Relaxed structures: In0.1875Ga0.8125As0.6875Sb0.3125/In0.125Al0.6875Ga0.1875As0.625Sb0.375 on InP(001)

Each layer is strained to the substrate's lattice, and an alloy is one quasirandom cell.

A superlattice of the two layers (Al17As33Ga24In7Sb15), relaxed in r2SCAN:
96
Lattice="8.3226 0 0 0 8.3226 0 0 0 35.3011" pbc="T T T"
In 0.108 0.028 0.749
Ga 4.049 0.023 0.81
Ga 0.061 4.143 0.817
Ga 4.108 4.147 0.822
As 6.229 4.146 2.175
Sb 6.168 0.019 2.311
As 2.1 4.137 2.273
As 2.158 0.023 2.352
Ga 2.122 2.097 3.711
Ga 6.21 2.213 3.743
Ga 6.223 6.114 3.672
Ga 2.113 6.227 3.652
As 0.019 2.177 5.04
As 0.005 6.153 4.981
As 4.168 6.225 5.075
As 4.149 2.097 5.176
Ga 0.069 4.189 6.446
Ga 4.084 4.211 6.481
In 8.295 8.304 6.51
Ga 4.18 8.269 6.55
As 2.07 4.279 7.86
Sb 6.239 4.175 7.979
As 2.157 8.199 7.977
As 6.163 8.292 8.078
In 2.12 2.127 9.332
Ga 2.035 6.184 9.431
Ga 6.186 2.007 9.47
Ga 6.298 6.294 9.55
As 0.036 6.145 10.916
Sb 8.268 2.169 11.003
Sb 4.195 2.103 11.149
Sb 4.132 6.222 11.053
In 0.109 8.206 12.511
Ga 8.308 4.268 12.576
Ga 4.049 8.297 12.632
Ga 4.194 4.198 12.719
As 2.06 4.197 14.013
As 6.278 4.215 14.105
As 2.14 8.301 14.133
Sb 6.184 8.294 14.113
Ga 2.074 2.116 15.411
Ga 6.258 2.168 15.536
Ga 2.095 6.217 15.481
Ga 6.235 6.178 15.617
As 0.06 2.087 16.865
As 4.109 2.108 16.859
As 0.051 6.244 16.911
As 4.115 6.22 16.942
Al 0.063 4.151 18.239
Ga 0.108 0.015 18.291
Al 4.043 0.023 18.268
Al 4.099 4.141 18.273
Sb 6.242 0.076 19.732
As 2.085 0.008 19.812
Sb 6.255 4.067 19.758
Sb 2.065 4.166 19.924
Al 2.074 1.949 21.36
Al 6.259 2.061 21.433
In 6.26 6.241 21.443
Al 2.074 6.385 21.368
As 0.019 2.042 22.797
As 4.152 2.038 22.751
As 0.129 6.285 22.904
As 4.04 6.283 22.856
Al 4.065 4.135 24.106
Al 4.159 0.024 24.209
Al 0.114 4.135 24.178
Ga 0 0.032 24.284
As 6.199 0.006 25.644
As 2.117 0.1 25.583
As 2.123 4.047 25.585
Sb 6.217 4.17 25.664
Al 2.181 2.062 27.043
In 2.151 6.244 27.049
Al 6.137 1.955 27.154
Ga 6.15 6.368 27.155
Sb 0.043 2.032 28.594
As 4.113 2.022 28.58
As 4.211 6.295 28.676
Sb 8.26 6.295 28.708
Al 4.167 4.137 29.911
Al 4.057 0.022 30.109
Al 8.312 4.126 30.162
Ga 0.135 0.041 30.297
Sb 6.159 4.046 31.619
Sb 2.159 4.176 31.616
As 2.146 0.004 31.741
Sb 6.219 0.107 31.659
Al 2.124 2.042 33.178
Al 2.124 6.295 33.2
In 6.198 6.225 33.3
Al 6.199 2.094 33.355
As 0.049 2.193 34.563
As 0.13 6.138 34.648
As 4.105 2.079 34.697
As 4.026 6.252 34.775
